Relaxed structures from a DFT study of an adlayer of C6H6 on Mo(321)

They can include metastable forms and reference structures, such as a clean host or a free molecule. Learned potentials proposed many of the starting structures, and made any amorphous part.

A slab (C36H36Mo99), relaxed in rev-vdW-DF2 with the first 45 atoms held:
171
Lattice="13.6343 0 0 -5.9991 12.2436 0 0 0 27.5" pbc="T T F"
Mo 0 0 6
Mo 2.363 1.36 6
Mo 4.727 2.721 6
Mo 7.09 4.081 6
Mo 9.453 5.442 6
Mo -1.818 6.802 6
Mo 0.545 8.162 6
Mo 2.909 9.523 6
Mo 5.272 10.883 6
Mo 9.271 0.291 6.841
Mo 11.635 1.652 6.841
Mo 0.364 3.012 6.841
Mo 2.727 4.373 6.841
Mo 5.09 5.733 6.841
Mo 7.453 7.093 6.841
Mo -3.818 8.454 6.841
Mo -1.454 9.814 6.841
Mo 0.909 11.175 6.841
Mo 4.908 0.583 7.683
Mo 7.272 1.943 7.683
Mo 9.635 3.304 7.683
Mo -1.636 4.664 7.683
Mo 0.727 6.025 7.683
Mo 3.09 7.385 7.683
Mo 5.454 8.745 7.683
Mo 7.817 10.106 7.683
Mo -3.454 11.466 7.683
Mo 0.545 0.875 8.525
Mo 2.909 2.235 8.525
Mo 5.272 3.595 8.525
Mo 7.635 4.956 8.525
Mo 9.998 6.316 8.525
Mo -1.272 7.677 8.525
Mo 1.091 9.037 8.525
Mo 3.454 10.397 8.525
Mo 5.817 11.758 8.525
Mo 9.817 1.166 9.366
Mo 12.18 2.526 9.366
Mo 0.909 3.887 9.366
Mo 3.272 5.247 9.366
Mo 5.636 6.608 9.366
Mo 7.999 7.968 9.366
Mo -3.272 9.328 9.366
Mo -0.909 10.689 9.366
Mo 1.454 12.049 9.366
Mo 3.084 0.117 10.197
Mo 5.452 1.484 10.194
Mo 7.829 2.849 10.212
Mo 10.177 4.202 10.232
Mo -1.072 5.563 10.22
Mo 3.643 8.266 10.232
Mo 5.98 9.635 10.247
Mo -5.293 10.991 10.222
Mo 1.271 6.915 10.27
Mo -0.709 8.578 11.034
Mo 4.032 11.271 11.03
Mo 12.394 0.423 11.066
Mo 1.112 1.774 11.071
Mo 3.472 3.151 11.053
Mo 5.829 4.49 11.052
Mo 8.203 5.856 11.064
Mo -3.074 7.223 11.05
Mo 1.694 9.923 11.066
Mo 8.022 0.678 11.854
Mo 10.386 2.062 11.873
Mo -0.874 3.434 11.879
Mo 1.487 4.762 11.918
Mo 6.178 7.474 11.874
Mo 8.527 8.856 11.862
Mo -2.737 10.233 11.872
Mo -0.341 11.6 11.852
Mo 3.806 6.155 11.953
Mo 3.649 0.934 12.721
Mo 6.011 2.306 12.697
Mo 10.793 5.04 12.722
Mo 8.369 3.685 12.826
Mo 1.872 7.822 12.804
Mo 6.649 10.526 12.837
Mo -4.67 11.89 12.759
Mo -0.526 6.47 12.866
Mo 4.221 9.12 12.931
Mo -2.649 8.125 13.403
Mo 4.545 12.176 13.449
Mo 12.903 1.258 13.53
Mo 1.632 2.638 13.523
Mo 4.015 3.863 13.54
Mo 6.326 5.396 13.456
Mo -0.155 9.515 13.455
Mo 2.141 10.823 13.499
Mo 8.792 6.664 13.559
Mo 6.208 0.228 14.221
Mo 8.507 1.523 14.24
Mo -0.379 4.174 14.247
Mo 6.756 8.274 14.222
Mo 10.965 2.931 14.299
Mo -2.136 11.094 14.253
Mo -4.502 9.788 14.382
Mo 1.966 5.69 14.483
Mo 4.319 6.693 14.499
C -1.244 7.493 15.016
C 7.983 4.905 15.12
C 3.944 10.312 15.087
C 6.072 11.604 15.075
C 8.214 3.456 15.286
C -0.443 6.289 15.344
H -2.329 7.299 15.278
C 6.826 10.314 15.322
H 6.946 5.211 15.422
C 4.717 9.03 15.358
H 12.641 0.226 15.519
H 7.277 2.906 15.522
C 2.94 3.192 15.533
C -0.748 8.806 15.478
C 4.648 11.564 15.473
H 2.312 2.268 15.603
C 0.686 8.955 15.552
H 2.939 10.272 15.559
H 4.748 1.946 15.702
C 4.357 2.969 15.733
H -1.089 5.481 15.784
C 8.943 5.804 15.759
C 1.45 7.758 15.879
C 6.051 9.226 15.944
H 7.754 10.557 15.88
C 9.4 2.919 15.988
H 4.112 8.302 15.952
C 0.76 6.537 16.124
H 8.584 6.766 16.146
H 1.028 9.857 16.07
C 5.173 4.02 16.162
C 2.371 4.367 16.208
H -1.344 9.367 16.202
H -2.304 11.04 16.213
C 10.12 5.273 16.319
C -3.442 10.796 16.261
H 4.299 12.135 16.34
C 10.425 3.896 16.366
C 4.701 5.343 16.435
H 6.186 3.771 16.466
C 3.261 5.498 16.47
H 2.328 7.959 16.497
H -3.174 8.609 16.508
H 2.185 0.67 16.649
H 9.231 2.111 16.719
C -3.812 9.463 16.735
H 1.542 4.186 16.904
H -2.849 5.959 16.853
H 6.317 8.827 16.928
C -4.106 11.901 16.928
H 11.212 3.575 17.056
H 0.88 6.012 17.073
H 5.304 5.96 17.111
H 2.905 6.233 17.197
H 7.224 0.947 17.584
C 8.881 9.31 17.783
H 4.794 0.544 17.939
C -5.044 11.708 17.913
C 0.885 12.237 17.994
H 8.669 8.299 18.146
H 2.882 11.426 18.181
C -0.48 12.01 18.191
C 1.814 11.249 18.332
H 0.48 0.332 18.377
C 8.253 10.398 18.356
C -0.916 10.794 18.725
C 1.377 10.033 18.861
H -1.983 10.62 18.881
H 2.102 9.259 19.122
C 0.012 9.805 19.054
H 7.53 10.263 19.162
H -0.329 8.852 19.463

A slab (C36H36Mo99), relaxed in rev-vdW-DF2 with the first 45 atoms held:
171
Lattice="13.6343 0 0 -5.9991 12.2436 0 0 0 27.5" pbc="T T F"
Mo 0 0 6
Mo 2.363 1.36 6
Mo 4.727 2.721 6
Mo 7.09 4.081 6
Mo 9.453 5.442 6
Mo -1.818 6.802 6
Mo 0.545 8.162 6
Mo 2.909 9.523 6
Mo 5.272 10.883 6
Mo 9.271 0.291 6.841
Mo 11.635 1.652 6.841
Mo 0.364 3.012 6.841
Mo 2.727 4.373 6.841
Mo 5.09 5.733 6.841
Mo 7.453 7.093 6.841
Mo -3.818 8.454 6.841
Mo -1.454 9.814 6.841
Mo 0.909 11.175 6.841
Mo 4.908 0.583 7.683
Mo 7.272 1.943 7.683
Mo 9.635 3.304 7.683
Mo -1.636 4.664 7.683
Mo 0.727 6.025 7.683
Mo 3.09 7.385 7.683
Mo 5.454 8.745 7.683
Mo 7.817 10.106 7.683
Mo -3.454 11.466 7.683
Mo 0.545 0.875 8.525
Mo 2.909 2.235 8.525
Mo 5.272 3.595 8.525
Mo 7.635 4.956 8.525
Mo 9.998 6.316 8.525
Mo -1.272 7.677 8.525
Mo 1.091 9.037 8.525
Mo 3.454 10.397 8.525
Mo 5.817 11.758 8.525
Mo 9.817 1.166 9.366
Mo 12.18 2.526 9.366
Mo 0.909 3.887 9.366
Mo 3.272 5.247 9.366
Mo 5.636 6.608 9.366
Mo 7.999 7.968 9.366
Mo -3.272 9.328 9.366
Mo -0.909 10.689 9.366
Mo 1.454 12.049 9.366
Mo 3.103 0.107 10.247
Mo 7.805 2.818 10.246
Mo 10.173 4.181 10.204
Mo -1.102 5.558 10.188
Mo 1.27 6.93 10.19
Mo 3.651 8.295 10.207
Mo 6.019 9.649 10.219
Mo -5.254 11.011 10.245
Mo 5.456 1.46 10.277
Mo 3.488 3.108 11.015
Mo -3.078 7.212 11.028
Mo 1.655 9.943 11.036
Mo 12.377 0.417 11.06
Mo 1.137 1.773 11.066
Mo 5.834 4.5 11.069
Mo 8.19 5.849 11.058
Mo -0.726 8.585 11.061
Mo 4.041 11.315 11.087
Mo 1.461 4.774 11.836
Mo 8.031 0.69 11.937
Mo 10.376 2.061 11.915
Mo -0.912 3.429 11.864
Mo 3.823 6.157 11.854
Mo 6.195 7.519 11.901
Mo 8.576 8.851 11.866
Mo -2.719 10.251 11.919
Mo -0.34 11.57 11.93
Mo 10.729 5.033 12.725
Mo -0.534 6.384 12.693
Mo 1.82 7.748 12.689
Mo 4.218 9.096 12.689
Mo 8.423 3.717 12.766
Mo 6.594 10.535 12.804
Mo -4.682 11.897 12.849
Mo 6.097 2.412 12.877
Mo 3.742 0.985 12.959
Mo 1.621 2.738 13.434
Mo 12.869 1.416 13.494
Mo 3.954 4.072 13.451
Mo 6.357 5.366 13.504
Mo 8.677 6.688 13.469
Mo -2.531 7.965 13.545
Mo -0.209 9.378 13.473
Mo 2.221 10.669 13.48
Mo 4.588 12.066 13.699
Mo -0.353 4.314 14.211
Mo 8.587 1.414 14.304
Mo 10.899 2.92 14.267
Mo 1.917 5.703 14.254
Mo 4.344 7.008 14.318
Mo 6.657 8.241 14.27
Mo -4.523 9.559 14.345
Mo -2.208 10.874 14.393
Mo 6.298 0.088 14.513
C 7.87 11.393 14.905
C 3.366 2.318 15.02
C 5.524 3.544 14.968
C 0.633 0.555 15.069
C 6.412 11.127 15.222
C 4.094 1.008 15.344
H 1.678 0.666 15.351
C 6.225 2.271 15.373
C 4.111 3.538 15.444
H 6.136 4.411 15.388
H 6.257 10.011 15.378
H 2.359 2.359 15.506
H 2.773 8.711 15.461
C 2.554 9.779 15.472
C 3.624 10.714 15.512
C -2.339 7.25 15.627
H -2.003 6.213 15.684
C 9.884 7.541 15.675
C -1.417 8.337 15.734
C 1.228 10.205 15.742
H 4.568 10.213 15.675
H -5.178 10.786 15.684
C -0.324 1.448 15.806
H 9.223 6.652 15.767
H -0.377 8.011 15.816
H 7.143 2.544 15.926
C 3.413 12.089 15.94
H 3.45 0.326 15.952
C 5.385 1.261 16.01
H 0.531 9.408 15.958
H 0.154 2.374 16.159
H 2.535 5.253 16.238
C 8.04 0.223 16.282
C -4.225 8.762 16.329
C -1.825 9.625 16.291
H 3.875 3.967 16.423
H 5.005 5.797 16.425
C 2.856 6.318 16.411
C 0.991 11.461 16.394
H 10.181 0.32 16.542
C -3.236 9.843 16.468
C 6.151 11.713 16.567
C 4.26 6.565 16.661
C 12.564 0.729 16.827
H 10.553 2.707 16.902
H -1.134 10.162 16.945
H 7.961 1.05 16.998
H 8.577 8.702 17.04
H 5.479 1.049 17.081
H 0.85 6.809 17.116
H -3.535 10.675 17.117
C 1.907 7.08 17.18
H 8.472 4.018 17.261
H 5.635 11.11 17.317
H 0.317 11.492 17.252
C 10.599 3.676 17.419
C 4.641 7.624 17.521
H -0.893 3.602 17.724
C 9.422 4.391 17.651
H 5.708 7.793 17.698
H 12.39 1.192 17.803
C -1.814 4.162 17.897
C 2.317 8.097 18.012
C 3.695 8.398 18.169
C 9.466 5.589 18.366
H 8.545 6.149 18.547
C -1.772 5.366 18.603
H 1.575 8.669 18.574
C -2.949 6.079 18.837
H 4.004 9.207 18.834
H -0.817 5.749 18.969
H -2.915 7.025 19.38

A slab (C36H36Mo99), relaxed in rev-vdW-DF2 with the first 45 atoms held:
171
Lattice="13.6343 0 0 -5.9991 12.2436 0 0 0 27.5" pbc="T T F"
Mo 0 0 6
Mo 2.363 1.36 6
Mo 4.727 2.721 6
Mo 7.09 4.081 6
Mo 9.453 5.442 6
Mo -1.818 6.802 6
Mo 0.545 8.162 6
Mo 2.909 9.523 6
Mo 5.272 10.883 6
Mo 9.271 0.291 6.841
Mo 11.635 1.652 6.841
Mo 0.364 3.012 6.841
Mo 2.727 4.373 6.841
Mo 5.09 5.733 6.841
Mo 7.453 7.093 6.841
Mo -3.818 8.454 6.841
Mo -1.454 9.814 6.841
Mo 0.909 11.175 6.841
Mo 4.908 0.583 7.683
Mo 7.272 1.943 7.683
Mo 9.635 3.304 7.683
Mo -1.636 4.664 7.683
Mo 0.727 6.025 7.683
Mo 3.09 7.385 7.683
Mo 5.454 8.745 7.683
Mo 7.817 10.106 7.683
Mo -3.454 11.466 7.683
Mo 0.545 0.875 8.525
Mo 2.909 2.235 8.525
Mo 5.272 3.595 8.525
Mo 7.635 4.956 8.525
Mo 9.998 6.316 8.525
Mo -1.272 7.677 8.525
Mo 1.091 9.037 8.525
Mo 3.454 10.397 8.525
Mo 5.817 11.758 8.525
Mo 9.817 1.166 9.366
Mo 12.18 2.526 9.366
Mo 0.909 3.887 9.366
Mo 3.272 5.247 9.366
Mo 5.636 6.608 9.366
Mo 7.999 7.968 9.366
Mo -3.272 9.328 9.366
Mo -0.909 10.689 9.366
Mo 1.454 12.049 9.366
Mo 3.084 0.117 10.196
Mo 5.452 1.484 10.194
Mo 7.829 2.849 10.212
Mo 10.176 4.202 10.232
Mo -1.072 5.563 10.22
Mo 3.642 8.266 10.233
Mo 5.98 9.635 10.247
Mo -5.293 10.991 10.223
Mo 1.27 6.915 10.271
Mo -0.709 8.578 11.034
Mo 4.032 11.271 11.03
Mo 12.393 0.422 11.066
Mo 1.111 1.774 11.072
Mo 3.472 3.151 11.052
Mo 5.829 4.49 11.051
Mo 8.203 5.856 11.063
Mo -3.074 7.224 11.053
Mo 1.694 9.924 11.064
Mo -0.342 11.602 11.85
Mo 8.022 0.679 11.854
Mo 10.385 2.061 11.873
Mo -0.875 3.432 11.879
Mo 1.486 4.76 11.918
Mo 6.178 7.474 11.874
Mo 8.529 8.857 11.864
Mo -2.739 10.234 11.872
Mo 3.804 6.155 11.953
Mo 3.649 0.935 12.721
Mo 6.011 2.308 12.696
Mo 10.792 5.039 12.722
Mo 8.368 3.686 12.826
Mo 1.869 7.821 12.808
Mo 6.648 10.525 12.837
Mo -4.671 11.889 12.76
Mo -0.529 6.468 12.866
Mo 4.219 9.119 12.931
Mo -2.644 8.124 13.409
Mo -0.157 9.521 13.444
Mo 12.901 1.254 13.53
Mo 1.633 2.634 13.524
Mo 4.014 3.864 13.537
Mo 6.324 5.398 13.454
Mo 2.142 10.824 13.497
Mo 4.542 12.176 13.451
Mo 8.793 6.665 13.558
Mo 6.205 0.228 14.22
Mo 8.502 1.523 14.242
Mo -0.379 4.166 14.246
Mo 6.754 8.273 14.222
Mo 10.962 2.928 14.3
Mo -2.136 11.1 14.256
Mo -4.503 9.791 14.381
Mo 1.962 5.687 14.482
Mo 4.319 6.693 14.499
C -1.264 7.463 15.024
C 7.979 4.908 15.115
C 3.939 10.309 15.087
C 6.068 11.602 15.076
C 8.208 3.458 15.282
H -2.346 7.263 15.288
C 6.822 10.312 15.322
H 6.941 5.214 15.415
C -0.45 6.27 15.35
C 4.713 9.028 15.36
H 12.636 0.224 15.521
H 7.271 2.91 15.52
C 2.945 3.196 15.534
C -0.771 8.783 15.465
C 0.661 8.941 15.539
C 4.643 11.561 15.475
H 2.321 2.27 15.606
H 2.933 10.268 15.558
H 4.757 1.956 15.705
C 4.363 2.979 15.736
H -1.085 5.455 15.793
C 8.936 5.806 15.76
C 1.439 7.751 15.858
C 6.047 9.224 15.944
H 7.75 10.556 15.879
C 9.393 2.921 15.985
H 4.108 8.299 15.954
C 0.756 6.529 16.121
H 8.574 6.766 16.149
H 0.997 9.846 16.056
C 5.175 4.029 16.171
C 2.373 4.369 16.21
H -1.368 9.353 16.179
H -2.302 11.045 16.218
C 10.111 5.274 16.323
C -3.442 10.8 16.267
H 4.298 12.126 16.348
C 10.419 3.898 16.364
C 4.7 5.352 16.44
H 6.187 3.783 16.48
C 3.259 5.504 16.47
H 2.317 7.963 16.471
H -3.179 8.612 16.512
H 2.187 0.675 16.655
H 9.219 2.119 16.721
C -3.813 9.468 16.741
H 1.543 4.187 16.904
H -2.861 5.958 16.864
H 6.314 8.822 16.926
C -4.109 11.905 16.93
H 11.204 3.575 17.055
H 0.881 6.015 17.076
H 5.298 5.972 17.116
H 2.9 6.241 17.193
H 8.123 0.289 17.582
H 5.656 0.556 17.737
C 8.875 9.315 17.784
C -5.052 11.713 17.909
C 1.516 11.727 18
H 8.662 8.305 18.146
C 0.129 11.874 18.079
H 0.469 0.337 18.371
H 3.21 10.441 18.387
C 8.242 10.404 18.352
C 2.124 10.552 18.45
C -0.653 10.844 18.607
H -1.737 10.96 18.677
C 1.34 9.52 18.972
C -0.047 9.665 19.047
H 7.515 10.269 19.154
H 1.812 8.599 19.32
H -0.66 8.857 19.45

A slab (C36H36Mo99), relaxed in rev-vdW-DF2 with the first 45 atoms held:
171
Lattice="13.6343 0 0 -5.9991 12.2436 0 0 0 27.5" pbc="T T F"
Mo 0 0 6
Mo 2.363 1.36 6
Mo 4.727 2.721 6
Mo 7.09 4.081 6
Mo 9.453 5.442 6
Mo -1.818 6.802 6
Mo 0.545 8.162 6
Mo 2.909 9.523 6
Mo 5.272 10.883 6
Mo 9.271 0.291 6.841
Mo 11.635 1.652 6.841
Mo 0.364 3.012 6.841
Mo 2.727 4.373 6.841
Mo 5.09 5.733 6.841
Mo 7.453 7.093 6.841
Mo -3.818 8.454 6.841
Mo -1.454 9.814 6.841
Mo 0.909 11.175 6.841
Mo 4.908 0.583 7.683
Mo 7.272 1.943 7.683
Mo 9.635 3.304 7.683
Mo -1.636 4.664 7.683
Mo 0.727 6.025 7.683
Mo 3.09 7.385 7.683
Mo 5.454 8.745 7.683
Mo 7.817 10.106 7.683
Mo -3.454 11.466 7.683
Mo 0.545 0.875 8.525
Mo 2.909 2.235 8.525
Mo 5.272 3.595 8.525
Mo 7.635 4.956 8.525
Mo 9.998 6.316 8.525
Mo -1.272 7.677 8.525
Mo 1.091 9.037 8.525
Mo 3.454 10.397 8.525
Mo 5.817 11.758 8.525
Mo 9.817 1.166 9.366
Mo 12.18 2.526 9.366
Mo 0.909 3.887 9.366
Mo 3.272 5.247 9.366
Mo 5.636 6.608 9.366
Mo 7.999 7.968 9.366
Mo -3.272 9.328 9.366
Mo -0.909 10.689 9.366
Mo 1.454 12.049 9.366
Mo 3.103 0.107 10.247
Mo 7.804 2.819 10.246
Mo 10.173 4.181 10.204
Mo -1.102 5.558 10.189
Mo 1.269 6.93 10.19
Mo 3.651 8.294 10.207
Mo 6.018 9.649 10.219
Mo -5.254 11.011 10.245
Mo 5.456 1.46 10.276
Mo 3.487 3.108 11.015
Mo -3.079 7.212 11.028
Mo 1.654 9.943 11.036
Mo 12.377 0.417 11.059
Mo 1.137 1.773 11.065
Mo 5.834 4.501 11.069
Mo 8.191 5.85 11.059
Mo -0.726 8.584 11.061
Mo 4.041 11.314 11.087
Mo 1.46 4.775 11.837
Mo 8.03 0.689 11.935
Mo 10.375 2.061 11.915
Mo -0.913 3.429 11.864
Mo 3.823 6.157 11.854
Mo 6.194 7.519 11.901
Mo 8.575 8.851 11.868
Mo -2.72 10.251 11.919
Mo -0.341 11.569 11.93
Mo 10.728 5.032 12.727
Mo -0.535 6.384 12.693
Mo 1.819 7.747 12.69
Mo 4.218 9.095 12.689
Mo 8.422 3.717 12.765
Mo 6.593 10.534 12.803
Mo -4.684 11.895 12.848
Mo 6.096 2.411 12.876
Mo 3.739 0.985 12.959
Mo 1.621 2.736 13.435
Mo 12.867 1.417 13.491
Mo 3.953 4.072 13.451
Mo 6.357 5.365 13.502
Mo 8.676 6.689 13.469
Mo -2.534 7.966 13.545
Mo -0.21 9.377 13.472
Mo 2.22 10.668 13.478
Mo 4.588 12.065 13.697
Mo -0.353 4.312 14.211
Mo 8.584 1.41 14.3
Mo 10.9 2.918 14.27
Mo 1.916 5.702 14.255
Mo 4.344 7.007 14.317
Mo 6.658 8.243 14.27
Mo -4.525 9.564 14.348
Mo -2.209 10.874 14.393
Mo 6.295 0.085 14.511
C 7.871 11.407 14.909
C 3.366 2.319 15.021
C 5.525 3.543 14.967
C 0.627 0.571 15.073
C 6.413 11.137 15.225
C 4.09 1.008 15.344
H 1.671 0.686 15.359
C 6.223 2.267 15.368
C 4.112 3.538 15.444
H 6.139 4.408 15.387
H 6.261 10.021 15.379
H 2.359 2.364 15.507
H 2.776 8.711 15.457
C 2.555 9.778 15.47
C 3.624 10.714 15.51
C -2.339 7.25 15.629
H -2.001 6.214 15.678
C 9.884 7.539 15.682
C -1.417 8.337 15.734
C 1.229 10.202 15.739
H 4.569 10.216 15.673
H -5.174 10.801 15.688
C -0.335 1.464 15.806
H 9.224 6.65 15.775
H -0.377 8.011 15.813
H 7.143 2.536 15.917
C 3.41 12.089 15.938
H 3.446 0.328 15.953
C 5.383 1.258 16.008
H 0.533 9.403 15.956
H 0.14 2.392 16.161
H 2.538 5.26 16.247
C 8.037 0.221 16.28
C -4.225 8.762 16.331
C -1.825 9.626 16.29
H 3.875 3.969 16.423
H 5.012 5.784 16.422
C 2.867 6.323 16.416
C 0.99 11.457 16.392
H 10.178 0.32 16.541
C -3.236 9.843 16.469
C 6.146 11.725 16.568
C 4.276 6.559 16.656
C 12.551 0.745 16.826
H 10.386 2.658 16.888
H -1.134 10.162 16.944
H 7.957 1.047 16.997
H 8.577 8.704 17.042
H 5.478 1.048 17.078
H 0.87 6.83 17.136
H -3.534 10.675 17.118
H 8.239 3.869 17.225
C 1.931 7.094 17.19
H 0.315 11.488 17.25
H 5.631 11.122 17.318
C 10.38 3.628 17.406
C 4.671 7.62 17.507
C 9.167 4.288 17.62
H -1.115 3.66 17.73
H 5.74 7.782 17.675
H 12.37 1.211 17.799
C 11.57 4.176 17.894
C 2.354 8.111 18.015
C 3.736 8.404 18.159
C 9.144 5.49 18.329
H 8.194 6.005 18.496
C -2.089 5.384 18.593
H 1.621 8.69 18.581
C 10.333 6.04 18.811
H 4.055 9.214 18.816
H -1.158 5.818 18.965
H -3.319 6.99 19.349
